Relaxed structures: Fm-3m CoSi2(111) on I-4 Zr3Te(101)

12 cells of CoSi2(111) on 2 of Zr3Te(101), with [01-1] along [010]; the film is strained by +0.9% and −2.4% in the plane and +0.8% along its normal. The learned potential PET-MAD placed the film on the substrate, for up to three pairs of terminations. DFT then relaxed up to 6 Å on each side of the interface, with the rest of the substrate held and the rest of the film rigid, and the same atoms of each slab alone.

The interface (48 Co, 96 Si, 24 Te and 72 Zr atoms), relaxed in r2SCAN+rVV10:
240
Lattice="-7.5818 8.4667 0 -9.4549 -8.4667 0 0 0 40.32" pbc="T T F"
Te -14.575 -2.321 7.038
Te -6.057 -2.321 7.038
Zr -12.55 3.32 7.273
Zr -4.032 3.32 7.273
Te -10.636 -5.367 7.448
Te -9.699 3.099 7.448
Zr -12.884 0.11 7.524
Zr -4.365 0.11 7.524
Zr -8.809 -2.941 7.902
Zr -7.872 5.525 7.902
Zr -11.934 -2.827 8.514
Zr -3.416 -2.827 8.514
Zr -10.117 0.14 8.637
Zr -1.599 0.14 8.637
Te -14.236 1.984 9.159
Te -5.717 1.984 9.159
Zr -15.718 -0.501 9.486
Zr -7.2 -0.501 9.486
Zr -6.442 -3.585 9.833
Zr -5.506 4.882 9.833
Zr -9.229 -5.41 10.013
Zr -11.474 2.752 10.032
Zr -2.956 2.752 10.032
Zr -8.293 3.057 10.013
Zr -12.516 -0.288 10.433
Zr -3.998 -0.288 10.433
Zr -9.593 -2.205 10.697
Zr -8.657 6.262 10.697
Te -12.482 -3.032 11.34
Te -3.963 -3.032 11.34
Zr -9.257 0.616 11.684
Zr -0.739 0.616 11.684
Zr -14.712 1.771 12.067
Zr -6.193 1.771 12.067
Zr -14.934 -1.432 12.263
Zr -6.416 -1.432 12.263
Te -7.982 -3.921 12.372
Te -7.046 4.546 12.372
Te -11.867 1.402 12.699
Te -3.349 1.402 12.699
Zr -10.696 -4.791 12.885
Zr -9.76 3.676 12.885
Zr -5.29 -4.446 13.478
Zr -4.353 4.02 13.478
Zr -11.912 -1.468 13.694
Zr -3.394 -1.468 13.694
Te -16.098 0.348 14.228
Te -7.579 0.348 14.228
Zr -9.104 -2.095 14.526
Zr -8.167 6.372 14.526
Zr -8.29 -5.265 14.975
Zr -7.353 3.201 14.975
Zr -10.226 1.312 15.083
Zr -1.707 1.312 15.083
Zr -13.438 1.065 15.168
Zr -4.92 1.065 15.168
Zr -14.407 -1.959 15.437
Zr -5.888 -1.959 15.437
Zr -11.458 -3.887 15.732
Zr -10.522 4.579 15.732
Te -5.664 -4.707 16.248
Te -4.809 3.762 16.314
Zr -11.246 -1.092 16.6
Zr -2.651 -1.14 16.794
Zr -16.525 0.026 17.067
Zr -8.152 0.088 17.128
Te -9.905 -5.715 17.365
Zr -8.426 -3.068 17.355
Zr -7.431 5.373 17.438
Te -8.983 2.859 17.479
Te -5.248 -0.217 17.764
Te -13.708 -0.241 17.89
Zr -3.092 1.896 17.914
Zr -11.609 1.926 18.044
Zr -7.236 -5.968 18.092
Zr -6.277 2.459 18.328
Zr -5.325 -3.058 18.532
Zr -13.953 -3.093 18.656
Zr -10.961 -3.797 19.233
Te -9.936 -1.053 19.197
Te -8.452 7.417 19.464
Zr -9.961 4.874 19.558
Zr -7.209 -0.772 20.031
Zr -3.698 -0.301 20.304
Zr -9.203 1.707 20.331
Zr -8.031 -3.865 20.544
Zr -3.452 2.669 20.65
Te -14.461 1.808 20.687
Zr -12.107 3.298 20.73
Zr -9.939 -6.782 20.932
Te -6.163 1.616 20.948
Zr -11.954 0.06 21.202
Zr -6.66 4.425 21.155
Zr -15.218 -0.874 21.335
Zr -12.95 -3.119 21.436
Zr -5.398 -2.435 21.494
Si -10.523 -4.209 21.917
Si -9.46 -0.721 22.522
Si -2.339 0.678 22.604
Si -10.734 5.447 22.571
Si -8.461 2.794 22.718
Si -5.867 -0.159 22.844
Si -7.438 6.345 22.85
Si -8.15 -7.053 23.031
Si -7.058 -3.777 22.958
Si -12.095 2.04 23.044
Si -4.735 3.545 22.968
Si -13.239 -1.313 23.13
Co -12.021 -5.534 23.287
Co -11.133 -2.118 23.323
Co -7.508 -1.554 23.275
Co -3.827 -0.831 23.34
Co -10.01 1.314 23.31
Co -8.888 -4.966 23.355
Co -0.287 -0.013 23.428
Co -6.314 2.045 23.417
Co -4.935 -4.318 23.53
Co -8.841 4.836 23.484
Co -5.337 5.64 23.541
Co -13.726 0.688 23.679
Si -9.155 -2.848 24.229
Si -1.841 -1.506 24.243
Si -7.983 0.601 24.174
Si -4.223 1.338 24.184
Si -10.258 -6.468 24.338
Si -12.672 -3.531 24.307
Si -5.42 -2.224 24.293
Si -11.539 -0.054 24.302
Si -10.458 3.451 24.265
Si -6.861 4.134 24.296
Si -6.592 -5.681 24.364
Si -15.346 -0.77 24.371
Si -8.658 -4.977 25.747
Si -11.11 -2.15 25.734
Si -7.495 -1.486 25.669
Si -3.86 -0.782 25.713
Si -9.986 1.354 25.716
Si -6.382 2.035 25.746
Si -2.768 2.798 25.733
Si -4.94 -4.302 25.821
Si -0.289 -0.064 25.787
Si -8.914 4.864 25.779
Si -5.315 5.59 25.831
Si -13.671 0.659 25.914
Co -12.703 -3.581 26.538
Co -9.099 -2.873 26.52
Co -5.473 -2.182 26.526
Co -1.851 -1.506 26.532
Co -11.594 -0.056 26.544
Co -7.974 0.602 26.479
Co -4.333 1.331 26.468
Co -10.494 3.426 26.548
Co -6.883 4.117 26.55
Co -10.221 -6.422 26.569
Co -6.606 -5.674 26.575
Co -15.281 -0.774 26.595
Si -8.186 -7.128 27.339
Si -10.681 -4.309 27.328
Si -7.083 -3.58 27.333
Si -3.436 -2.923 27.333
Si -13.206 -1.486 27.332
Si -9.57 -0.788 27.332
Si -5.941 -0.08 27.317
Si -2.34 0.593 27.333
Si -12.119 2.043 27.338
Si -8.471 2.692 27.331
Si -4.839 3.422 27.323
Si -7.401 6.231 27.337
Si -10.202 -6.434 28.844
Si -6.574 -5.728 28.844
Si -12.729 -3.612 28.844
Si -9.102 -2.906 28.844
Si -5.475 -2.201 28.844
Si -1.847 -1.495 28.844
Si -15.256 -0.79 28.844
Si -11.629 -0.084 28.844
Si -8.002 0.622 28.844
Si -4.374 1.327 28.844
Si -10.529 3.444 28.844
Si -6.902 4.149 28.844
Co -8.169 -7.156 29.632
Co -10.696 -4.334 29.632
Co -7.069 -3.628 29.632
Co -3.441 -2.923 29.632
Co -13.223 -1.512 29.632
Co -9.596 -0.806 29.632
Co -5.969 -0.1 29.632
Co -2.341 0.605 29.632
Co -12.123 2.016 29.632
Co -8.496 2.722 29.632
Co -4.869 3.427 29.632
Co -7.396 6.25 29.632
Si -8.662 -5.056 30.422
Si -5.035 -4.351 30.422
Si -11.189 -2.234 30.422
Si -7.562 -1.528 30.422
Si -3.934 -0.823 30.422
Si -0.307 -0.117 30.422
Si -13.716 0.588 30.422
Si -10.089 1.294 30.422
Si -6.462 2 30.422
Si -2.834 2.705 30.422
Si -8.989 4.822 30.422
Si -5.362 5.527 30.422
Si -8.166 -7.155 31.928
Si -10.693 -4.332 31.928
Si -7.066 -3.627 31.928
Si -3.439 -2.921 31.928
Si -13.221 -1.51 31.928
Si -9.593 -0.805 31.928
Si -5.966 -0.099 31.928
Si -2.339 0.606 31.928
Si -12.121 2.017 31.928
Si -8.493 2.723 31.928
Si -4.866 3.429 31.928
Si -7.393 6.251 31.928
Co -8.654 -5.05 32.725
Co -5.027 -4.344 32.725
Co -11.181 -2.228 32.725
Co -7.554 -1.522 32.725
Co -3.927 -0.817 32.725
Co -0.299 -0.111 32.725
Co -13.709 0.595 32.725
Co -10.082 1.3 32.725
Co -6.454 2.006 32.725
Co -2.827 2.711 32.725
Co -8.981 4.828 32.725
Co -5.354 5.533 32.725
Si -10.247 -6.474 33.357
Si -6.62 -5.769 33.357
Si -12.775 -3.652 33.357
Si -9.147 -2.946 33.357
Si -5.52 -2.241 33.357
Si -1.893 -1.535 33.357
Si -15.302 -0.83 33.357
Si -11.675 -0.124 33.357
Si -8.047 0.581 33.357
Si -4.42 1.287 33.357
Si -10.575 3.404 33.357
Si -6.947 4.109 33.357

The strained slab of Fm-3m CoSi2(111) alone (48 Co and 96 Si atoms), relaxed in r2SCAN+rVV10:
144
Lattice="-7.5818 8.4667 0 -9.4549 -8.4667 0 0 0 24" pbc="T T F"
Si -8.091 -7.073 6.699
Si -10.618 -4.251 6.699
Si -6.99 -3.545 6.699
Si -3.363 -2.839 6.699
Si -13.145 -1.428 6.699
Si -9.518 -0.723 6.699
Si -5.89 -0.017 6.699
Si -2.263 0.688 6.699
Si -12.045 2.099 6.699
Si -8.418 2.805 6.699
Si -4.79 3.511 6.699
Si -7.318 6.333 6.699
Co -8.588 -4.975 7.387
Co -4.96 -4.269 7.387
Co -11.115 -2.153 7.387
Co -7.487 -1.447 7.387
Co -3.86 -0.742 7.387
Co -0.233 -0.036 7.387
Co -13.642 0.669 7.387
Co -10.015 1.375 7.387
Co -6.387 2.081 7.387
Co -2.76 2.786 7.387
Co -8.915 4.903 7.387
Co -5.287 5.608 7.387
Si -10.18 -6.401 8.165
Si -6.553 -5.696 8.165
Si -12.708 -3.579 8.165
Si -9.08 -2.874 8.165
Si -5.453 -2.168 8.165
Si -1.826 -1.462 8.165
Si -15.235 -0.757 8.165
Si -11.608 -0.051 8.165
Si -7.98 0.654 8.165
Si -4.353 1.36 8.165
Si -10.507 3.476 8.165
Si -6.88 4.182 8.165
Si -8.581 -4.969 9.675
Si -4.953 -4.263 9.675
Si -11.108 -2.147 9.675
Si -7.481 -1.441 9.675
Si -3.853 -0.736 9.675
Si -0.226 -0.03 9.675
Si -13.635 0.675 9.675
Si -10.008 1.381 9.675
Si -6.381 2.087 9.675
Si -2.753 2.792 9.675
Si -8.908 4.909 9.675
Si -5.281 5.614 9.675
Co -10.175 -6.397 10.468
Co -6.548 -5.691 10.468
Co -12.702 -3.575 10.468
Co -9.075 -2.869 10.468
Co -5.448 -2.163 10.468
Co -1.82 -1.458 10.468
Co -15.23 -0.752 10.468
Co -11.602 -0.047 10.468
Co -7.975 0.659 10.468
Co -4.348 1.364 10.468
Co -10.502 3.481 10.468
Co -6.875 4.187 10.468
Si -8.145 -7.121 11.224
Si -10.672 -4.299 11.224
Si -7.045 -3.593 11.224
Si -3.417 -2.888 11.224
Si -13.199 -1.477 11.224
Si -9.572 -0.771 11.224
Si -5.944 -0.066 11.224
Si -2.317 0.64 11.224
Si -12.099 2.051 11.224
Si -8.472 2.757 11.224
Si -4.844 3.462 11.224
Si -7.372 6.284 11.224
Si -10.184 -6.405 12.753
Si -6.557 -5.699 12.753
Si -12.711 -3.583 12.753
Si -9.084 -2.877 12.753
Si -5.457 -2.172 12.753
Si -1.829 -1.466 12.753
Si -15.239 -0.76 12.753
Si -11.611 -0.055 12.753
Si -7.984 0.651 12.753
Si -4.357 1.356 12.753
Si -10.511 3.473 12.753
Si -6.884 4.178 12.753
Co -8.151 -7.127 13.541
Co -10.678 -4.305 13.541
Co -7.051 -3.599 13.541
Co -3.424 -2.893 13.541
Co -13.206 -1.482 13.541
Co -9.578 -0.777 13.541
Co -5.951 -0.071 13.541
Co -2.323 0.634 13.541
Co -12.105 2.045 13.541
Co -8.478 2.751 13.541
Co -4.851 3.456 13.541
Co -7.378 6.279 13.541
Si -8.644 -5.027 14.331
Si -5.017 -4.321 14.331
Si -11.171 -2.205 14.331
Si -7.544 -1.499 14.331
Si -3.917 -0.794 14.331
Si -0.289 -0.088 14.331
Si -13.698 0.617 14.331
Si -10.071 1.323 14.331
Si -6.444 2.029 14.331
Si -2.816 2.734 14.331
Si -8.971 4.851 14.331
Si -5.344 5.556 14.331
Si -8.148 -7.126 15.837
Si -10.675 -4.303 15.837
Si -7.048 -3.598 15.837
Si -3.421 -2.892 15.837
Si -13.203 -1.481 15.837
Si -9.575 -0.776 15.837
Si -5.948 -0.07 15.837
Si -2.321 0.635 15.837
Si -12.103 2.047 15.837
Si -8.475 2.752 15.837
Si -4.848 3.458 15.837
Si -7.375 6.28 15.837
Co -8.636 -5.021 16.634
Co -5.009 -4.315 16.634
Co -11.164 -2.199 16.634
Co -7.536 -1.493 16.634
Co -3.909 -0.787 16.634
Co -0.282 -0.082 16.634
Co -13.691 0.624 16.634
Co -10.064 1.329 16.634
Co -6.436 2.035 16.634
Co -2.809 2.74 16.634
Co -8.963 4.857 16.634
Co -5.336 5.563 16.634
Si -10.229 -6.445 17.266
Si -6.602 -5.739 17.266
Si -12.757 -3.623 17.266
Si -9.129 -2.917 17.266
Si -5.502 -2.212 17.266
Si -1.875 -1.506 17.266
Si -15.284 -0.801 17.266
Si -11.657 -0.095 17.266
Si -8.029 0.611 17.266
Si -4.402 1.316 17.266
Si -10.557 3.433 17.266
Si -6.929 4.138 17.266

The interface (48 Co, 96 Si, 24 Te and 72 Zr atoms), relaxed in r2SCAN+rVV10:
240
Lattice="-7.5818 8.4667 0 -9.4549 -8.4667 0 0 0 40.32" pbc="T T F"
Zr -10.022 0.394 6.888
Zr -1.504 0.394 6.888
Te -14.058 2.025 6.914
Te -5.54 2.025 6.914
Zr -15.854 -0.283 7.651
Zr -7.336 -0.283 7.651
Zr -9.25 -5.645 7.972
Zr -6.614 -3.68 7.98
Zr -8.313 2.822 7.972
Zr -5.678 4.787 7.98
Zr -11.51 2.727 8.232
Zr -2.991 2.727 8.232
Zr -12.435 -0.197 8.352
Zr -3.917 -0.197 8.352
Zr -9.657 -2.19 8.681
Zr -8.72 6.277 8.681
Te -12.526 -2.986 9.084
Te -4.008 -2.986 9.084
Zr -9.299 0.604 9.822
Zr -0.781 0.604 9.822
Zr -14.687 1.751 9.889
Zr -6.168 1.751 9.889
Zr -15.014 -1.484 10.172
Zr -6.496 -1.484 10.172
Te -8.117 -3.983 10.336
Te -7.18 4.483 10.336
Te -11.896 1.421 10.73
Te -3.378 1.421 10.73
Zr -10.821 -4.724 10.873
Zr -9.884 3.743 10.873
Zr -5.383 -4.361 11.397
Zr -4.446 4.106 11.397
Zr -11.952 -1.508 11.623
Zr -3.433 -1.508 11.623
Te -16.098 0.348 12.195
Te -7.579 0.348 12.195
Zr -9.104 -2.095 12.493
Zr -8.167 6.372 12.493
Zr -8.29 -5.265 12.942
Zr -7.353 3.201 12.942
Zr -10.226 1.312 13.049
Zr -1.707 1.312 13.049
Zr -13.438 1.065 13.134
Zr -4.92 1.065 13.134
Zr -14.407 -1.959 13.404
Zr -5.888 -1.959 13.404
Zr -11.458 -3.887 13.699
Zr -10.522 4.579 13.699
Te -5.798 -4.699 14.335
Te -4.861 3.767 14.335
Zr -11.144 -1.097 14.74
Zr -2.626 -1.097 14.74
Zr -16.601 0.1 15.072
Zr -8.082 0.1 15.072
Zr -8.289 -3.109 15.288
Zr -7.353 5.358 15.288
Te -9.856 -5.598 15.397
Te -8.919 2.868 15.397
Te -13.74 -0.275 15.724
Te -5.222 -0.275 15.724
Zr -11.633 1.998 15.91
Zr -3.114 1.998 15.91
Zr -7.091 -6.116 16.533
Zr -6.27 2.31 16.576
Zr -13.883 -3.085 16.655
Zr -5.191 -3.2 16.819
Te -8.521 7.182 17.296
Te -9.344 -1.392 17.364
Zr -11.118 -3.712 17.556
Zr -9.998 4.603 17.741
Zr -9.829 -6.537 18.017
Zr -12.067 -0.512 18.036
Zr -15.346 -0.45 18.032
Zr -9.138 1.477 17.965
Zr -3.593 -0.612 18.124
Zr -7.834 -3.801 18.302
Zr -6.66 -0.741 18.431
Zr -4.144 2.965 18.617
Zr -6.957 4.818 18.576
Zr -12.232 2.713 18.75
Te -7.433 -6.318 19.582
Zr -13.366 -2.678 19.624
Te -6.746 2.079 19.668
Te -2.254 1.227 19.82
Zr -4.508 -2.831 20.036
Te -10.645 0.64 20.315
Te -6.426 6.887 20.547
Zr -10.326 -2.364 20.571
Zr -9.455 3.342 20.745
Te -7.357 -2.709 20.841
Zr -13.463 0.178 20.95
Zr -4.407 0.51 21.338
Zr -9.157 6.399 21.27
Zr -12.271 -4.716 21.402
Zr -9.505 -7.331 21.506
Zr -7.86 0.039 21.503
Si -12.784 -2.186 22.409
Si -10.8 4.839 22.687
Si -10.115 -5.029 22.785
Si -4.665 2.704 22.878
Si -9.415 -1.481 23.025
Si -5.742 -0.869 23.007
Si -2.001 -0.107 22.97
Si -8.212 2.136 22.994
Si -6.972 5.518 22.973
Si -6.734 -4.444 23.06
Si -15.245 0.484 23.09
Si -11.735 1.226 23.07
Co -3.653 -1.51 23.387
Co -8.687 4.245 23.435
Co -10.889 -3.024 23.479
Co -7.321 -2.274 23.52
Co -2.448 1.963 23.526
Co -12.26 3.354 23.48
Co -4.899 4.85 23.496
Co -13.265 -0.262 23.624
Co -6.174 1.29 23.617
Co -8.261 -5.856 23.672
Co -7.56 7.618 23.663
Co -9.711 0.619 23.777
Si -5.182 -2.973 24.318
Si -12.4 -4.442 24.39
Si -8.841 -3.718 24.407
Si -14.945 -1.594 24.428
Si -4.093 0.602 24.376
Si -13.798 1.905 24.444
Si -10.21 2.751 24.379
Si -6.597 3.439 24.357
Si -9.206 6.243 24.387
Si -9.923 -7.207 24.45
Si -11.297 -0.927 24.45
Si -7.708 -0.159 24.453
Si -3.622 -1.536 25.817
Si -8.651 4.134 25.835
Si -4.993 4.79 25.849
Si -8.293 -5.799 25.948
Si -10.849 -2.995 25.866
Si -7.237 -2.271 25.878
Si -13.342 -0.182 25.944
Si -6.131 1.282 25.911
Si -2.487 1.969 25.871
Si -12.265 3.391 25.86
Si -7.55 7.604 25.931
Si -9.75 0.57 25.997
Co -5.193 -2.979 26.602
Co -4.091 0.547 26.643
Co -6.623 3.401 26.632
Co -9.907 -7.217 26.689
Co -12.44 -4.408 26.658
Co -8.813 -3.695 26.666
Co -14.966 -1.591 26.688
Co -11.316 -0.899 26.708
Co -7.704 -0.171 26.689
Co -13.827 1.944 26.684
Co -10.235 2.707 26.66
Co -9.188 6.201 26.656
Si -4.591 2.651 27.449
Si -7.139 5.478 27.448
Si -10.411 -5.115 27.462
Si -6.766 -4.411 27.451
Si -12.929 -2.317 27.458
Si -9.29 -1.611 27.469
Si -5.669 -0.89 27.454
Si -2.068 -0.171 27.454
Si -15.443 0.525 27.454
Si -11.802 1.231 27.458
Si -8.195 1.962 27.456
Si -10.762 4.782 27.458
Si -9.92 -7.227 28.969
Si -12.447 -4.405 28.969
Si -8.82 -3.699 28.969
Si -5.192 -2.993 28.969
Si -14.974 -1.582 28.969
Si -11.347 -0.877 28.969
Si -7.72 -0.171 28.969
Si -4.092 0.534 28.969
Si -13.874 1.945 28.969
Si -10.247 2.651 28.969
Si -6.619 3.357 28.969
Si -9.147 6.179 28.969
Co -10.414 -5.127 29.756
Co -6.787 -4.421 29.756
Co -12.941 -2.304 29.756
Co -9.314 -1.599 29.756
Co -5.686 -0.893 29.756
Co -2.059 -0.188 29.756
Co -15.469 0.518 29.756
Co -11.841 1.223 29.756
Co -8.214 1.929 29.756
Co -4.586 2.635 29.756
Co -10.741 4.751 29.756
Co -7.114 5.457 29.756
Si -8.38 -5.849 30.547
Si -10.907 -3.027 30.547
Si -7.28 -2.321 30.547
Si -3.652 -1.616 30.547
Si -13.434 -0.204 30.547
Si -9.807 0.501 30.547
Si -6.18 1.207 30.547
Si -2.552 1.912 30.547
Si -12.334 3.323 30.547
Si -8.707 4.029 30.547
Si -5.079 4.735 30.547
Si -7.607 7.557 30.547
Si -10.411 -5.125 32.053
Si -6.784 -4.42 32.053
Si -12.938 -2.303 32.053
Si -9.311 -1.598 32.053
Si -5.684 -0.892 32.053
Si -2.057 -0.186 32.053
Si -15.466 0.519 32.053
Si -11.838 1.225 32.053
Si -8.211 1.93 32.053
Si -4.584 2.636 32.053
Si -10.738 4.752 32.053
Si -7.111 5.458 32.053
Co -8.372 -5.843 32.849
Co -10.899 -3.02 32.849
Co -7.272 -2.315 32.849
Co -3.645 -1.609 32.849
Co -13.427 -0.198 32.849
Co -9.799 0.507 32.849
Co -6.172 1.213 32.849
Co -2.545 1.918 32.849
Co -12.327 3.33 32.849
Co -8.699 4.035 32.849
Co -5.072 4.741 32.849
Co -7.599 7.563 32.849
Si -9.965 -7.267 33.481
Si -12.493 -4.445 33.481
Si -8.865 -3.739 33.481
Si -5.238 -3.034 33.481
Si -15.02 -1.622 33.481
Si -11.392 -0.917 33.481
Si -7.765 -0.211 33.481
Si -4.138 0.494 33.481
Si -13.92 1.905 33.481
Si -10.292 2.611 33.481
Si -6.665 3.316 33.481
Si -9.192 6.139 33.481

The interface (48 Co, 96 Si, 24 Te and 72 Zr atoms), relaxed in r2SCAN+rVV10:
240
Lattice="-7.5818 8.4667 0 -9.4549 -8.4667 0 0 0 40.32" pbc="T T F"
Zr -11.765 -3.022 6.908
Zr -10.828 5.444 6.908
Zr -10.073 0.281 7.069
Zr -1.555 0.281 7.069
Te -14.114 2.004 7.196
Te -5.595 2.004 7.196
Zr -15.836 -0.332 7.874
Zr -7.317 -0.332 7.874
Zr -9.317 -5.56 8.123
Zr -6.368 -3.63 8.118
Zr -8.38 2.907 8.123
Zr -5.431 4.837 8.118
Zr -11.515 2.807 8.434
Zr -2.997 2.807 8.434
Zr -12.488 -0.296 8.541
Zr -3.969 -0.296 8.541
Zr -9.717 -2.181 8.968
Zr -8.781 6.286 8.968
Te -12.547 -2.974 9.61
Te -4.028 -2.974 9.61
Zr -9.289 0.629 10.007
Zr -0.77 0.629 10.007
Zr -14.733 1.725 10.158
Zr -6.214 1.725 10.158
Te -8.047 -3.991 10.499
Zr -15.009 -1.478 10.454
Zr -6.49 -1.478 10.454
Te -7.11 4.476 10.499
Te -11.901 1.407 10.942
Te -3.383 1.407 10.942
Zr -10.752 -4.741 11.122
Zr -9.816 3.725 11.122
Zr -5.391 -4.442 11.71
Zr -4.455 4.025 11.71
Zr -11.918 -1.444 11.946
Zr -3.4 -1.444 11.946
Te -16.098 0.348 12.445
Te -7.579 0.348 12.445
Zr -9.104 -2.095 12.743
Zr -8.167 6.372 12.743
Zr -8.29 -5.265 13.192
Zr -7.353 3.201 13.192
Zr -10.226 1.312 13.299
Zr -1.707 1.312 13.299
Zr -13.438 1.065 13.384
Zr -4.92 1.065 13.384
Zr -14.407 -1.959 13.654
Zr -5.888 -1.959 13.654
Zr -11.458 -3.887 13.948
Zr -10.522 4.579 13.948
Te -5.798 -4.699 14.585
Te -4.861 3.767 14.585
Zr -11.144 -1.097 14.99
Zr -2.626 -1.097 14.99
Zr -16.601 0.1 15.322
Zr -8.082 0.1 15.322
Zr -8.289 -3.109 15.537
Zr -7.353 5.358 15.537
Te -9.856 -5.598 15.647
Te -8.919 2.868 15.647
Te -5.198 -0.305 15.935
Te -13.725 -0.226 15.934
Zr -3.121 1.959 16.09
Zr -11.642 2.044 16.191
Zr -6.229 2.332 16.633
Zr -7.202 -6.099 16.851
Zr -13.816 -3.11 16.905
Zr -5.31 -3.204 17.08
Te -9.442 -1.388 17.558
Te -8.484 7.084 17.594
Zr -11.016 -3.831 17.814
Zr -10.075 4.643 17.931
Zr -9.255 1.53 18.144
Zr -10.277 -6.961 18.167
Zr -6.752 -0.628 18.325
Zr -12.12 -0.475 18.306
Zr -3.622 -0.582 18.371
Zr -15.217 -0.541 18.386
Zr -6.856 4.773 18.739
Zr -3.894 2.774 18.825
Zr -7.817 -3.703 18.932
Zr -12.561 2.817 19.005
Te -6.739 2.043 19.45
Te -7.915 -6.457 19.844
Zr -13.187 -2.901 19.88
Zr -4.772 -2.841 20.365
Te -10.75 1.093 20.489
Zr -10.343 -1.821 20.613
Te -2.419 0.861 20.555
Zr -9.239 6.401 20.729
Zr -10.694 -4.864 20.751
Te -7.398 -1.606 20.9
Te -6.286 6.713 20.893
Zr -8.631 3.356 21.219
Zr -5.434 0.536 21.445
Zr -13.11 -0.349 21.512
Si -12.258 -2.88 22.543
Si -10.639 4.472 22.515
Si -6.457 -4.943 22.848
Si -6.755 4.798 22.823
Si -7.816 1.424 22.874
Si -4.002 2.17 22.944
Si -9.018 -2.192 23.011
Si -5.149 -1.512 22.952
Si -9.941 -5.852 23.085
Si -1.595 -0.809 23.093
Si -15.15 0.125 23.092
Si -11.349 0.908 23.154
Co -14.54 -2.155 23.262
Co -7.316 -0.685 23.456
Co -6.123 2.777 23.508
Co -8.804 5.396 23.548
Co -11.94 -4.882 23.617
Co -8.498 -4.248 23.612
Co -4.901 -3.547 23.57
Co -10.963 -1.248 23.552
Co -13.459 1.472 23.628
Co -9.799 2.466 23.56
Co -3.656 -0.01 23.694
Co -9.515 -7.87 23.858
Si -4.557 4.285 24.301
Si -7.144 6.884 24.345
Si -6.885 -2.791 24.369
Si -3.208 -2.165 24.419
Si -13.011 -0.713 24.377
Si -9.323 0.131 24.352
Si -5.708 0.702 24.4
Si -11.89 2.939 24.425
Si -7.915 -6.298 24.471
Si -10.508 -3.412 24.466
Si -2.11 1.436 24.462
Si -8.073 3.485 24.499
Si -14.555 -2.13 25.801
Si -7.313 -0.69 25.846
Si -12.012 -4.918 25.921
Si -8.423 -4.203 25.919
Si -4.819 -3.503 25.893
Si -10.937 -1.353 25.893
Si -13.454 1.45 25.924
Si -9.822 2.185 25.905
Si -6.134 2.82 25.872
Si -8.738 5.616 25.895
Si -3.663 -0.012 25.958
Si -9.502 -7.739 26.065
Co -12.999 -0.681 26.638
Co -9.331 0.067 26.628
Co -4.599 4.284 26.622
Co -7.119 7.042 26.628
Co -7.901 -6.296 26.725
Co -10.447 -3.452 26.706
Co -6.836 -2.765 26.66
Co -3.182 -2.131 26.683
Co -5.716 0.715 26.656
Co -2.093 1.441 26.725
Co -11.856 2.875 26.696
Co -8.175 3.541 26.711
Si -11.378 0.751 27.449
Si -9.953 -5.565 27.472
Si -6.309 -4.861 27.467
Si -12.483 -2.761 27.468
Si -8.852 -2.026 27.463
Si -5.215 -1.378 27.472
Si -1.585 -0.696 27.469
Si -15.008 0.036 27.47
Si -7.727 1.446 27.475
Si -4.134 2.175 27.464
Si -10.231 4.259 27.478
Si -6.609 4.981 27.481
Si -7.897 -6.305 28.981
Si -10.424 -3.483 28.981
Si -6.797 -2.777 28.981
Si -3.169 -2.072 28.981
Si -12.951 -0.661 28.981
Si -9.324 0.045 28.981
Si -5.697 0.751 28.981
Si -2.069 1.456 28.981
Si -11.851 2.867 28.981
Si -8.224 3.573 28.981
Si -4.596 4.278 28.981
Si -7.124 7.101 28.981
Co -9.93 -5.583 29.769
Co -6.303 -4.877 29.769
Co -12.457 -2.761 29.769
Co -8.83 -2.055 29.769
Co -5.202 -1.35 29.769
Co -1.575 -0.644 29.769
Co -14.984 0.062 29.769
Co -11.357 0.767 29.769
Co -7.73 1.473 29.769
Co -4.102 2.178 29.769
Co -10.257 4.295 29.769
Co -6.63 5 29.769
Si -9.436 -7.684 30.559
Si -11.963 -4.862 30.559
Si -8.335 -4.156 30.559
Si -4.708 -3.451 30.559
Si -14.49 -2.04 30.559
Si -10.863 -1.334 30.559
Si -7.235 -0.629 30.559
Si -3.608 0.077 30.559
Si -13.39 1.488 30.559
Si -9.763 2.194 30.559
Si -6.135 2.899 30.559
Si -8.663 5.721 30.559
Si -9.931 -5.585 32.065
Si -6.304 -4.88 32.065
Si -12.459 -2.763 32.065
Si -8.831 -2.058 32.065
Si -5.204 -1.352 32.065
Si -1.577 -0.646 32.065
Si -14.986 0.059 32.065
Si -11.358 0.765 32.065
Si -7.731 1.47 32.065
Si -4.104 2.176 32.065
Si -10.259 4.292 32.065
Si -6.631 4.998 32.065
Co -9.443 -7.691 32.862
Co -11.97 -4.869 32.862
Co -8.342 -4.163 32.862
Co -4.715 -3.458 32.862
Co -14.497 -2.047 32.862
Co -10.87 -1.341 32.862
Co -7.242 -0.635 32.862
Co -3.615 0.07 32.862
Co -13.397 1.481 32.862
Co -9.77 2.187 32.862
Co -6.142 2.892 32.862
Co -8.67 5.715 32.862
Si -7.852 -6.264 33.494
Si -10.379 -3.442 33.494
Si -6.752 -2.736 33.494
Si -3.124 -2.031 33.494
Si -12.906 -0.62 33.494
Si -9.279 0.086 33.494
Si -5.652 0.791 33.494
Si -2.024 1.497 33.494
Si -11.806 2.908 33.494
Si -8.179 3.614 33.494
Si -4.551 4.319 33.494
Si -7.079 7.141 33.494
